Relaxed structures from a DFT study of Mg at the Σ5 (310)[001] symmetric tilt grain boundary in fcc Al

They can include metastable forms and reference structures, such as a clean host or a free molecule. Learned potentials proposed many of the starting structures, and made any amorphous part.

A periodic cell (Al175Mg), relaxed in r2SCAN with the first 24 atoms held:
176
Lattice="7.9893 6.3161 0 -7.9893 6.3161 0 0 0 28.652" pbc="T T T"
Al -0.998 0.87 0
Al -2.996 2.927 0
Al 0.999 2.927 0
Al -4.993 7.186 0
Al -0.999 7.186 0
Al 2.996 7.186 0
Al -2.996 9.243 0
Al 0.999 9.243 0
Al -2.996 5.407 1.286
Al 0.999 5.407 1.286
Al 4.993 5.407 1.286
Al 0.999 11.723 1.286
Al -0.998 3.461 1.794
Al 2.996 3.46 1.794
Al -0.999 9.777 1.794
Al 2.996 9.777 1.794
Al -0.998 3.461 26.858
Al 2.996 3.46 26.858
Al -0.999 9.777 26.858
Al 2.996 9.777 26.858
Al -2.996 5.407 27.366
Al 0.999 5.407 27.366
Al 4.993 5.407 27.366
Al 0.999 11.723 27.366
Al 1 1.57 2.376
Al -2.994 7.887 2.378
Al 1 7.888 2.377
Al 4.995 7.887 2.377
Al -4.993 6.024 3.038
Al -0.998 6.024 3.037
Al 2.996 6.023 3.039
Al 6.992 6.024 3.039
Al -2.992 4.094 3.72
Al 1.004 4.095 3.72
Al 4.998 4.093 3.721
Al 1.003 10.41 3.721
Al -0.994 2.21 4.297
Al -4.989 8.526 4.296
Al -0.994 8.526 4.298
Al 2.999 8.526 4.295
Al -6.985 6.637 4.943
Al -2.99 6.638 4.944
Al 1.004 6.637 4.943
Al 4.999 6.636 4.944
Al -4.987 4.744 5.572
Al -0.989 4.743 5.572
Al 3.005 4.742 5.576
Al -0.991 11.058 5.576
Al -2.988 2.84 6.209
Al 1.007 2.841 6.21
Al -2.988 9.158 6.211
Al 1.005 9.157 6.211
Al -0.986 0.94 6.834
Al -4.981 7.259 6.834
Al -0.988 7.26 6.834
Al 3.007 7.257 6.835
Al -2.986 5.366 7.477
Al 1.01 5.366 7.476
Al 5.003 5.364 7.481
Al 1.006 11.682 7.478
Al -0.985 3.467 8.099
Al 3.012 3.467 8.105
Al -0.987 9.783 8.105
Al 3.008 9.784 8.098
Al 1.013 1.564 8.738
Al -2.982 7.884 8.739
Al 1.01 7.88 8.737
Al 5.007 7.879 8.738
Al -4.974 5.988 9.363
Al -0.987 5.985 9.363
Al 3.014 5.986 9.374
Al 7.003 5.985 9.375
Al -2.979 4.097 10.017
Al 1.014 4.096 10.009
Al 5.011 4.101 10.027
Al 1.017 10.414 10.011
Al -0.986 2.212 10.583
Al -4.974 8.53 10.593
Al -0.986 8.53 10.595
Al 3.017 8.53 10.583
Al -6.963 6.596 11.261
Al -2.976 6.601 11.274
Al 1.009 6.595 11.263
Al 5.012 6.606 11.298
Al -4.967 4.734 11.93
Al -0.986 4.733 11.928
Al 3.005 4.742 11.948
Al -0.97 11.058 11.951
Al -2.975 2.841 12.534
Al 1.015 2.847 12.494
Al -2.976 9.152 12.531
Al 1.022 9.165 12.498
Al -0.929 0.932 13.028
Al -4.979 7.201 13.034
Al -0.974 7.199 13.034
Al 2.967 7.248 13.025
Al 2.974 3.332 14.323
Al -0.964 3.406 14.322
Al 1.034 5.438 14.346
Mg 5.015 5.452 14.329
Al -0.935 9.647 14.324
Al 3.005 9.722 14.323
Al -2.975 5.443 14.36
Al 1.005 11.748 14.362
Al -0.938 0.942 15.625
Al -4.98 7.213 15.62
Al -0.97 7.212 15.619
Al 2.972 7.256 15.623
Al -2.98 2.851 16.117
Al -2.979 9.162 16.12
Al 1.01 2.858 16.156
Al 1.02 9.174 16.154
Al -4.969 4.741 16.717
Al -0.989 4.74 16.718
Al 3.004 4.748 16.7
Al -0.973 11.065 16.699
Al -6.967 6.602 17.386
Al -2.979 6.607 17.373
Al 1.008 6.601 17.385
Al 5.009 6.612 17.354
Al -0.991 2.222 18.067
Al -4.979 8.538 18.056
Al -0.987 8.539 18.055
Al 3.016 8.538 18.065
Al -2.982 4.104 18.635
Al 1.011 4.103 18.641
Al 5.008 4.109 18.623
Al 1.016 10.421 18.641
Al -4.978 5.99 19.284
Al -0.989 5.99 19.285
Al 3.011 5.992 19.276
Al 7 5.992 19.274
Al 1.013 1.569 19.912
Al -2.983 7.887 19.91
Al 1.012 7.885 19.914
Al 5.007 7.884 19.913
Al 3.008 3.472 20.545
Al -0.989 9.789 20.547
Al -0.987 3.471 20.552
Al 3.006 9.788 20.553
Al -2.985 5.368 21.172
Al 1.011 5.37 21.174
Al 5.005 5.369 21.17
Al 1.008 11.687 21.174
Al -0.992 0.945 21.817
Al -4.987 7.262 21.816
Al -0.992 7.263 21.817
Al 3.003 7.262 21.816
Al -2.989 2.843 22.442
Al 1.006 2.845 22.441
Al -2.989 9.162 22.441
Al 1.005 9.161 22.441
Al -4.99 4.746 23.079
Al -0.993 4.745 23.079
Al 3.001 4.745 23.076
Al -0.995 11.062 23.076
Al -6.985 6.64 23.709
Al -2.99 6.639 23.708
Al 1.005 6.639 23.709
Al 4.998 6.64 23.708
Al -0.996 2.211 24.357
Al -4.991 8.526 24.356
Al -0.994 8.527 24.356
Al 2.999 8.526 24.356
Al -2.992 4.094 24.932
Al 1.003 4.094 24.932
Al 4.997 4.093 24.931
Al 1.002 10.41 24.931
Al -4.992 6.025 25.615
Al -0.996 6.025 25.614
Al 2.999 6.024 25.614
Al 6.993 6.025 25.614
Al 0.999 1.57 26.277
Al -2.994 7.887 26.275
Al 0.998 7.887 26.276
Al 4.994 7.886 26.276

A periodic cell (Al175Mg), relaxed in r2SCAN with the first 24 atoms held:
176
Lattice="7.9893 6.3161 0 -7.9893 6.3161 0 0 0 28.652" pbc="T T T"
Al -0.998 0.87 0
Al -2.996 2.927 0
Al 0.999 2.927 0
Al -4.993 7.186 0
Al -0.999 7.186 0
Al 2.996 7.186 0
Al -2.996 9.243 0
Al 0.999 9.243 0
Al -2.996 5.407 1.286
Al 0.999 5.407 1.286
Al 4.993 5.407 1.286
Al 0.999 11.723 1.286
Al -0.998 3.461 1.794
Al 2.996 3.46 1.794
Al -0.999 9.777 1.794
Al 2.996 9.777 1.794
Al -0.998 3.461 26.858
Al 2.996 3.46 26.858
Al -0.999 9.777 26.858
Al 2.996 9.777 26.858
Al -2.996 5.407 27.366
Al 0.999 5.407 27.366
Al 4.993 5.407 27.366
Al 0.999 11.723 27.366
Al 1.001 1.565 2.372
Al -2.994 7.88 2.373
Al 1 7.882 2.374
Al 4.995 7.881 2.373
Al -4.993 6.013 3.036
Al -0.998 6.013 3.038
Al 2.995 6.012 3.036
Al 6.992 6.013 3.037
Al -2.992 4.081 3.717
Al 1.004 4.079 3.717
Al 4.996 4.079 3.718
Al 1.003 10.396 3.717
Al -0.994 2.193 4.29
Al -4.988 8.508 4.293
Al -0.995 8.509 4.292
Al 2.999 8.511 4.291
Al -6.986 6.616 4.938
Al -2.992 6.615 4.94
Al 1.003 6.615 4.94
Al 4.998 6.614 4.939
Al -4.986 4.718 5.568
Al -0.992 4.718 5.568
Al 3.004 4.717 5.57
Al -0.992 11.032 5.569
Al -2.989 2.814 6.206
Al 1.007 2.814 6.204
Al -2.989 9.126 6.208
Al 1.005 9.13 6.205
Al -0.989 0.909 6.826
Al -4.98 7.227 6.831
Al -0.991 7.227 6.83
Al 3.007 7.227 6.826
Al -2.987 5.329 7.472
Al 1.006 5.33 7.468
Al 5.002 5.323 7.473
Al 1.009 11.646 7.469
Al -0.986 3.428 8.093
Al 3.011 3.424 8.096
Al -0.987 9.742 8.096
Al 3.011 9.745 8.093
Al 1.012 1.525 8.725
Al -2.983 7.839 8.747
Al 1.01 7.842 8.725
Al 5.006 7.843 8.726
Al 3.021 5.945 9.344
Al 6.995 5.944 9.341
Al -4.976 5.946 9.354
Al -0.989 5.946 9.356
Al 1.015 4.046 9.996
Al -2.98 4.058 10.014
Al 5.009 4.052 10.031
Al 1.015 10.363 9.995
Al -1 2.159 10.58
Al -4.973 8.479 10.6
Al -0.99 8.477 10.603
Al 3.03 8.476 10.582
Al -6.993 6.552 11.222
Al 1.036 6.552 11.229
Al -2.977 6.544 11.313
Al 5.011 6.55 11.287
Al -4.978 4.676 11.901
Al -0.978 4.676 11.905
Al 2.99 4.699 11.913
Al -0.957 11.015 11.914
Al -2.976 2.794 12.54
Al 0.999 2.788 12.477
Al 1.038 9.102 12.48
Mg -2.978 9.086 12.715
Al -0.962 0.844 13.048
Al -5.084 7.111 13.042
Al -0.875 7.115 13.042
Al 2.997 7.16 13.049
Al -0.951 3.4 14.31
Al 2.991 9.72 14.311
Al 2.873 3.464 14.353
Al 5.014 5.445 14.438
Al -2.973 5.459 14.382
Al -0.836 9.779 14.352
Al -6.94 5.521 14.6
Al 0.984 5.524 14.587
Al -1 0.964 15.63
Al -4.938 7.318 15.612
Al -1.012 7.319 15.613
Al 3.036 7.282 15.629
Al -2.98 2.905 16.116
Al -2.979 9.261 16.071
Al 0.992 2.878 16.182
Al 1.039 9.196 16.181
Al -4.964 4.795 16.703
Al -0.994 4.794 16.702
Al 3.011 4.792 16.74
Al -0.979 11.108 16.742
Al -6.966 6.648 17.376
Al 1.008 6.649 17.376
Al 5.01 6.649 17.388
Al -2.98 6.664 17.371
Al -0.997 2.261 18.069
Al -4.972 8.582 18.058
Al -0.993 8.583 18.059
Al 3.02 8.579 18.068
Al -2.983 4.147 18.634
Al 5.007 4.142 18.64
Al 1.006 4.144 18.65
Al 1.02 10.46 18.65
Al -4.981 6.028 19.275
Al -0.987 6.029 19.276
Al 3.004 6.03 19.287
Al 7.008 6.029 19.287
Al 1.013 1.604 19.916
Al -2.982 7.92 19.913
Al 1.011 7.921 19.915
Al 5.007 7.917 19.92
Al -0.991 3.503 20.557
Al 3.007 3.504 20.554
Al -0.987 9.82 20.555
Al 3.01 9.82 20.556
Al -2.985 5.401 21.174
Al 1.007 5.4 21.179
Al 5.004 5.398 21.175
Al 1.012 11.717 21.178
Al -0.991 0.973 21.822
Al -4.986 7.289 21.818
Al -0.993 7.288 21.82
Al 3.002 7.29 21.823
Al -2.99 2.866 22.446
Al 1.005 2.867 22.442
Al -2.99 9.182 22.443
Al 1.006 9.183 22.444
Al -4.988 4.765 23.08
Al -0.995 4.766 23.081
Al 3 4.765 23.079
Al -0.994 11.082 23.081
Al -6.985 6.656 23.712
Al -2.99 6.656 23.711
Al 1.004 6.657 23.711
Al 5 6.657 23.712
Al -0.995 2.224 24.358
Al -4.991 8.539 24.356
Al -0.994 8.539 24.356
Al 2.999 8.54 24.359
Al -2.992 4.104 24.934
Al 1.003 4.105 24.933
Al 4.996 4.104 24.933
Al 1.003 10.421 24.933
Al -4.991 6.034 25.617
Al -0.997 6.033 25.618
Al 2.999 6.035 25.619
Al 6.993 6.034 25.619
Al 0.999 1.574 26.277
Al -2.994 7.89 26.274
Al 1 7.891 26.276
Al 4.995 7.891 26.278

A periodic cell (Al175Mg), relaxed in r2SCAN with the first 24 atoms held:
176
Lattice="7.9893 6.3161 0 -7.9893 6.3161 0 0 0 28.652" pbc="T T T"
Al -0.998 0.87 0
Al -2.996 2.927 0
Al 0.999 2.927 0
Al -4.993 7.186 0
Al -0.999 7.186 0
Al 2.996 7.186 0
Al -2.996 9.243 0
Al 0.999 9.243 0
Al -2.996 5.407 1.286
Al 0.999 5.407 1.286
Al 4.993 5.407 1.286
Al 0.999 11.723 1.286
Al -0.998 3.461 1.794
Al 2.996 3.46 1.794
Al -0.999 9.777 1.794
Al 2.996 9.777 1.794
Al -0.998 3.461 26.858
Al 2.996 3.46 26.858
Al -0.999 9.777 26.858
Al 2.996 9.777 26.858
Al -2.996 5.407 27.366
Al 0.999 5.407 27.366
Al 4.993 5.407 27.366
Al 0.999 11.723 27.366
Al 1.001 1.571 2.374
Al -2.994 7.886 2.374
Al 1.001 7.888 2.377
Al 4.993 7.887 2.373
Al -4.993 6.024 3.037
Al -0.998 6.025 3.034
Al 2.996 6.023 3.036
Al 6.991 6.024 3.036
Al -2.992 4.095 3.718
Al 1.004 4.095 3.716
Al 4.998 4.093 3.719
Al 1.003 10.409 3.719
Al -0.995 2.21 4.291
Al -4.989 8.526 4.293
Al -0.994 8.526 4.294
Al 2.999 8.526 4.294
Al -6.985 6.636 4.94
Al -2.99 6.637 4.94
Al 1.004 6.637 4.939
Al 4.999 6.636 4.941
Al -4.987 4.742 5.571
Al -0.991 4.744 5.568
Al 3.004 4.743 5.569
Al -0.991 11.056 5.571
Al -2.99 2.842 6.204
Al 1.006 2.842 6.204
Al -2.986 9.156 6.208
Al 1.004 9.156 6.209
Al -0.987 0.943 6.828
Al -4.98 7.258 6.831
Al -0.987 7.257 6.83
Al 3.006 7.258 6.83
Al -2.987 5.366 7.473
Al 1.009 5.365 7.473
Al 5.003 5.366 7.472
Al 1.009 11.681 7.474
Al -0.985 3.473 8.092
Al 3.011 3.465 8.099
Al -0.985 9.78 8.102
Al 3.008 9.782 8.096
Al 1.013 1.575 8.722
Al -2.983 7.88 8.734
Al 1.013 7.879 8.735
Al 5.005 7.89 8.725
Al -4.978 5.99 9.361
Al -0.984 5.986 9.362
Al 3.012 5.987 9.362
Al 7.005 5.994 9.356
Al -2.987 4.105 10.011
Al 1.024 4.104 10.008
Al 5.006 4.095 10.012
Al 1.02 10.412 10.014
Al -0.983 2.232 10.574
Al -4.978 8.53 10.584
Al -0.981 8.51 10.592
Al 3.013 8.532 10.59
Al -6.965 6.649 11.25
Al -2.987 6.586 11.279
Al 1.029 6.586 11.281
Al 5.007 6.648 11.25
Al -5.009 4.74 11.946
Al -0.979 4.735 11.926
Al 3.051 4.741 11.943
Mg -0.979 11.066 12.017
Al -2.985 2.882 12.523
Al 1.029 2.882 12.519
Al -2.994 9.103 12.535
Al 1.038 9.104 12.538
Al -0.978 0.991 13.045
Al -4.995 7.21 13.048
Al -0.98 7.185 13.043
Al 3.038 7.211 13.046
Al -0.975 3.409 14.332
Al 3.02 3.381 14.333
Al 3.015 9.699 14.335
Al -2.99 5.432 14.372
Al 1.035 5.437 14.364
Al 5.032 5.419 14.425
Al -0.977 9.631 14.38
Al 1.004 11.734 14.43
Al -0.978 0.92 15.631
Al -4.975 7.224 15.627
Al -0.978 7.197 15.628
Al 3.021 7.224 15.625
Al -2.981 2.853 16.139
Al 1.019 2.853 16.139
Al -2.987 9.151 16.158
Al 1.023 9.154 16.157
Al -4.977 4.74 16.72
Al -0.982 4.73 16.733
Al 3.013 4.739 16.719
Al -0.982 11.056 16.721
Al -6.973 6.603 17.379
Al -2.981 6.597 17.382
Al 1.017 6.597 17.382
Al 5.011 6.603 17.381
Al -0.984 2.215 18.064
Al -4.983 8.531 18.066
Al -0.984 8.528 18.066
Al 3.014 8.532 18.066
Al -2.983 4.098 18.643
Al 1.014 4.098 18.642
Al 5.008 4.1 18.642
Al 1.014 10.417 18.643
Al -4.982 5.986 19.286
Al -0.986 5.985 19.288
Al 3.01 5.986 19.285
Al 7.004 5.986 19.285
Al 1.01 1.564 19.918
Al -2.984 7.88 19.917
Al 1.014 7.88 19.917
Al 5.01 7.88 19.917
Al -0.987 3.466 20.557
Al 3.006 3.466 20.555
Al -0.987 9.783 20.554
Al 3.008 9.783 20.555
Al -2.986 5.366 21.178
Al 1.01 5.365 21.178
Al 5.004 5.366 21.177
Al 1.009 11.681 21.177
Al -0.992 0.943 21.822
Al -4.987 7.258 21.821
Al -0.992 7.259 21.822
Al 3.003 7.259 21.822
Al -2.99 2.841 22.445
Al 1.005 2.841 22.445
Al -2.99 9.157 22.444
Al 1.005 9.157 22.445
Al -4.989 4.742 23.082
Al -0.995 4.743 23.081
Al 3 4.742 23.081
Al -0.994 11.058 23.081
Al -6.984 6.637 23.712
Al -2.991 6.637 23.712
Al 1.004 6.637 23.711
Al 4.998 6.638 23.712
Al -0.994 2.209 24.359
Al -4.99 8.524 24.359
Al -0.996 8.524 24.359
Al 2.999 8.524 24.358
Al -2.991 4.091 24.934
Al 1.004 4.092 24.934
Al 4.997 4.091 24.934
Al 1.004 10.406 24.934
Al -4.991 6.024 25.617
Al -0.996 6.024 25.616
Al 2.998 6.024 25.616
Al 6.993 6.025 25.616
Al 1.001 1.57 26.279
Al -2.995 7.885 26.277
Al 1 7.886 26.277
Al 4.993 7.886 26.278

A periodic cell (Al175Mg), relaxed in r2SCAN with the first 24 atoms held:
176
Lattice="7.9893 6.3161 0 -7.9893 6.3161 0 0 0 28.652" pbc="T T T"
Al -0.998 0.87 0
Al -2.996 2.927 0
Al 0.999 2.927 0
Al -4.993 7.186 0
Al -0.999 7.186 0
Al 2.996 7.186 0
Al -2.996 9.243 0
Al 0.999 9.243 0
Al -2.996 5.407 1.286
Al 0.999 5.407 1.286
Al 4.993 5.407 1.286
Al 0.999 11.723 1.286
Al -0.998 3.461 1.794
Al 2.996 3.46 1.794
Al -0.999 9.777 1.794
Al 2.996 9.777 1.794
Al -0.998 3.461 26.858
Al 2.996 3.46 26.858
Al -0.999 9.777 26.858
Al 2.996 9.777 26.858
Al -2.996 5.407 27.366
Al 0.999 5.407 27.366
Al 4.993 5.407 27.366
Al 0.999 11.723 27.366
Al 1.001 1.569 2.375
Al -2.995 7.885 2.375
Al 1.001 7.886 2.376
Al 4.995 7.887 2.374
Al -4.992 6.02 3.038
Al -0.998 6.02 3.037
Al 2.997 6.022 3.035
Al 6.992 6.021 3.036
Al -2.992 4.089 3.718
Al 1.004 4.089 3.719
Al 4.998 4.09 3.719
Al 1.002 10.406 3.718
Al -0.994 2.206 4.294
Al -4.989 8.521 4.294
Al -0.995 8.521 4.294
Al 3 8.522 4.294
Al -6.985 6.631 4.94
Al -2.991 6.629 4.94
Al 1.005 6.631 4.94
Al 4.999 6.631 4.941
Al -4.985 4.735 5.571
Al -0.992 4.734 5.57
Al 3.004 4.734 5.57
Al -0.992 11.05 5.571
Al -2.988 2.834 6.207
Al 1.007 2.833 6.207
Al -2.989 9.148 6.208
Al 1.007 9.15 6.208
Al -0.988 0.933 6.83
Al -4.983 7.249 6.828
Al -0.986 7.25 6.828
Al 3.009 7.25 6.83
Al -2.986 5.354 7.474
Al 1.012 5.356 7.472
Al 5.003 5.353 7.473
Al 1.005 11.671 7.474
Al -0.981 3.454 8.095
Al 3.012 3.457 8.099
Al -0.986 9.774 8.097
Al 3.006 9.772 8.096
Al 1.01 1.557 8.731
Al -2.983 7.878 8.732
Al 1.014 7.875 8.731
Al 5.006 7.87 8.731
Al -4.99 5.974 9.355
Al -0.974 5.973 9.357
Al 3.02 5.976 9.36
Al 6.997 5.975 9.36
Al -2.978 4.07 10.005
Al 1.024 4.088 10.01
Al 5.009 4.085 10.029
Al 1.006 10.404 10.007
Al -0.984 2.199 10.59
Al -4.989 8.53 10.599
Al -0.97 8.53 10.599
Al 3.014 8.516 10.589
Al -6.99 6.601 11.256
Mg -2.978 6.573 11.347
Al 1.035 6.6 11.256
Al 5.012 6.598 11.277
Al -5.035 4.716 11.948
Al -0.92 4.715 11.947
Al 3.013 4.737 11.947
Al -0.979 11.053 11.945
Al 1.013 2.838 12.525
Al -2.975 2.864 12.518
Al 1.026 9.154 12.525
Al -2.975 9.175 12.568
Al -0.985 0.892 13.044
Al 3.019 7.209 13.044
Al -5.059 7.215 13.079
Al -0.894 7.214 13.078
Al -0.979 3.387 14.331
Al 3 3.401 14.337
Al -0.958 9.718 14.337
Al 3.019 9.703 14.333
Al 1.024 5.446 14.432
Al 5.016 5.443 14.388
Al -2.974 5.468 14.395
Al 1.015 11.761 14.438
Al -0.983 0.925 15.625
Al 3.02 7.243 15.626
Al -4.967 7.251 15.645
Al -0.98 7.252 15.645
Al -2.98 2.865 16.141
Al 1.009 2.865 16.148
Al -2.978 9.186 16.13
Al 1.022 9.183 16.15
Al -4.974 4.757 16.714
Al -0.983 4.757 16.712
Al 3.016 4.755 16.719
Al -0.985 11.071 16.72
Al -6.975 6.614 17.377
Al -2.978 6.619 17.386
Al 1.019 6.615 17.378
Al 5.01 6.617 17.38
Al -0.985 2.231 18.063
Al 3.01 8.548 18.063
Al -4.977 8.552 18.066
Al -0.986 8.552 18.067
Al -2.981 4.116 18.639
Al 1.013 4.115 18.641
Al 5.008 4.115 18.639
Al 1.014 10.432 18.641
Al -4.982 6 19.283
Al -0.985 6.001 19.283
Al 3.009 6.001 19.285
Al 7.003 6 19.284
Al 1.012 1.577 19.915
Al -2.982 7.895 19.918
Al 1.013 7.894 19.915
Al 5.007 7.894 19.916
Al -0.987 3.48 20.554
Al 3.007 3.48 20.555
Al -0.987 9.796 20.556
Al 3.007 9.796 20.553
Al -2.985 5.377 21.176
Al 1.01 5.377 21.177
Al 5.004 5.376 21.176
Al 1.009 11.694 21.176
Al -0.991 0.952 21.82
Al -4.987 7.269 21.82
Al -0.991 7.268 21.821
Al 3.003 7.268 21.821
Al -2.989 2.85 22.444
Al 1.005 2.85 22.443
Al -2.989 9.166 22.445
Al 1.006 9.166 22.444
Al -4.989 4.749 23.08
Al -0.994 4.749 23.081
Al 3.001 4.75 23.081
Al -0.994 11.067 23.081
Al -6.985 6.643 23.71
Al -2.991 6.643 23.711
Al 1.005 6.644 23.711
Al 4.999 6.643 23.71
Al -0.995 2.213 24.358
Al -4.991 8.53 24.358
Al -0.994 8.53 24.358
Al 3 8.529 24.358
Al -2.991 4.095 24.933
Al 1.003 4.096 24.933
Al 4.998 4.096 24.934
Al 1.003 10.412 24.934
Al -4.992 6.027 25.615
Al -0.996 6.026 25.616
Al 2.999 6.026 25.616
Al 6.993 6.026 25.616
Al 0.999 1.571 26.277
Al -2.996 7.888 26.277
Al 1 7.888 26.278
Al 4.995 7.887 26.277

A periodic cell (Al175Mg), relaxed in r2SCAN with the first 24 atoms held:
176
Lattice="7.9893 6.3161 0 -7.9893 6.3161 0 0 0 28.652" pbc="T T T"
Al -0.998 0.87 0
Al -2.996 2.927 0
Al 0.999 2.927 0
Al -4.993 7.186 0
Al -0.999 7.186 0
Al 2.996 7.186 0
Al -2.996 9.243 0
Al 0.999 9.243 0
Al -2.996 5.407 1.286
Al 0.999 5.407 1.286
Al 4.993 5.407 1.286
Al 0.999 11.723 1.286
Al -0.998 3.461 1.794
Al 2.996 3.46 1.794
Al -0.999 9.777 1.794
Al 2.996 9.777 1.794
Al -0.998 3.461 26.858
Al 2.996 3.46 26.858
Al -0.999 9.777 26.858
Al 2.996 9.777 26.858
Al -2.996 5.407 27.366
Al 0.999 5.407 27.366
Al 4.993 5.407 27.366
Al 0.999 11.723 27.366
Al 1.002 1.57 2.374
Al -2.995 7.885 2.377
Al 1.001 7.886 2.376
Al 4.994 7.888 2.375
Al -4.993 6.021 3.037
Al -0.998 6.021 3.037
Al 2.997 6.022 3.038
Al 6.992 6.022 3.035
Al -2.992 4.09 3.719
Al 1.003 4.09 3.719
Al 4.999 4.091 3.72
Al 1.003 10.406 3.719
Al -0.994 2.208 4.295
Al -4.989 8.523 4.294
Al -0.994 8.521 4.295
Al 3 8.523 4.296
Al -6.986 6.632 4.941
Al -2.989 6.632 4.942
Al 1.003 6.633 4.942
Al 4.999 6.633 4.942
Al -4.985 4.738 5.572
Al -0.992 4.737 5.571
Al 3.003 4.738 5.572
Al -0.99 11.054 5.571
Al -2.987 2.837 6.209
Al 1.006 2.835 6.21
Al -2.991 9.153 6.206
Al 1.008 9.154 6.205
Al -0.986 0.936 6.834
Al -4.985 7.252 6.832
Al -0.988 7.252 6.835
Al 3.009 7.253 6.83
Al -2.989 5.357 7.473
Al 1.011 5.356 7.473
Al 5 5.363 7.475
Al 1.012 11.68 7.474
Al -0.985 3.458 8.098
Al 3.007 3.46 8.1
Al -0.985 9.788 8.085
Al 3.013 9.779 8.101
Al 1.012 1.561 8.736
Al -2.996 7.873 8.726
Al 1.023 7.872 8.727
Al 5.008 7.878 8.739
Al -4.978 5.983 9.366
Al -0.984 5.959 9.359
Al 3.01 5.983 9.369
Al 7.004 5.977 9.371
Al -2.985 4.087 10.019
Al 1.022 4.087 10.019
Al 4.99 4.115 10.023
Al 1.037 10.431 10.023
Al -0.981 2.207 10.591
Al -4.972 8.524 10.6
Mg -0.982 8.529 10.636
Al 3.008 8.524 10.601
Al -6.972 6.61 11.277
Al -2.995 6.576 11.301
Al 1.034 6.577 11.302
Al 5.014 6.609 11.279
Al -0.978 4.722 11.933
Al -4.972 4.737 11.954
Al 3.013 4.737 11.952
Al -0.979 11.079 11.977
Al -2.971 2.844 12.526
Al 1.016 2.842 12.524
Al -3.002 9.161 12.564
Al 1.046 9.159 12.564
Al -0.977 0.911 13.046
Al -4.995 7.211 13.053
Al -0.981 7.167 13.087
Al 3.036 7.214 13.053
Al -0.976 3.395 14.331
Al 3.002 3.387 14.336
Al -0.975 9.689 14.332
Al 3.034 9.705 14.336
Al -2.985 5.445 14.414
Al 1.029 5.448 14.4
Al 5.024 5.434 14.381
Al 1.014 11.751 14.386
Al -0.979 0.918 15.624
Al -4.98 7.233 15.63
Al -0.976 7.237 15.647
Al 3.024 7.234 15.629
Al -2.974 2.855 16.144
Al 1.01 2.855 16.145
Al -2.983 9.174 16.135
Al 1.021 9.174 16.134
Al -4.976 4.748 16.716
Al -0.982 4.748 16.718
Al 3.014 4.748 16.717
Al -0.981 11.061 16.71
Al -6.976 6.608 17.379
Al -2.982 6.611 17.379
Al 1.02 6.612 17.38
Al 5.013 6.608 17.379
Al -0.985 2.223 18.063
Al -4.98 8.542 18.062
Al -0.984 8.546 18.064
Al 3.011 8.542 18.062
Al -2.982 4.109 18.64
Al 1.013 4.109 18.64
Al 5.009 4.109 18.637
Al 1.014 10.424 18.637
Al -4.981 5.995 19.283
Al -0.986 5.996 19.283
Al 3.01 5.995 19.283
Al 7.004 5.994 19.284
Al 1.013 1.571 19.915
Al -2.983 7.888 19.915
Al 1.013 7.888 19.915
Al 5.007 7.888 19.915
Al -0.988 3.473 20.552
Al 3.008 3.474 20.553
Al -0.987 9.79 20.553
Al 3.007 9.79 20.553
Al -2.986 5.372 21.175
Al 1.011 5.372 21.175
Al 5.005 5.372 21.175
Al 1.01 11.689 21.175
Al -0.991 0.948 21.819
Al -4.986 7.264 21.82
Al -0.991 7.264 21.819
Al 3.003 7.264 21.82
Al -2.989 2.846 22.443
Al 1.005 2.846 22.443
Al -2.99 9.162 22.443
Al 1.006 9.162 22.443
Al -4.989 4.747 23.08
Al -0.995 4.748 23.08
Al 3 4.747 23.08
Al -0.994 11.063 23.081
Al -6.985 6.64 23.711
Al -2.991 6.64 23.71
Al 1.004 6.64 23.71
Al 4.999 6.641 23.71
Al -0.995 2.211 24.358
Al -4.991 8.527 24.357
Al -0.995 8.527 24.358
Al 3 8.527 24.358
Al -2.992 4.094 24.933
Al 1.003 4.094 24.933
Al 4.997 4.095 24.933
Al 1.004 10.411 24.934
Al -4.992 6.025 25.615
Al -0.997 6.025 25.616
Al 2.998 6.025 25.616
Al 6.993 6.026 25.616
Al 1 1.57 26.277
Al -2.996 7.886 26.276
Al 1 7.887 26.276
Al 4.995 7.887 26.277
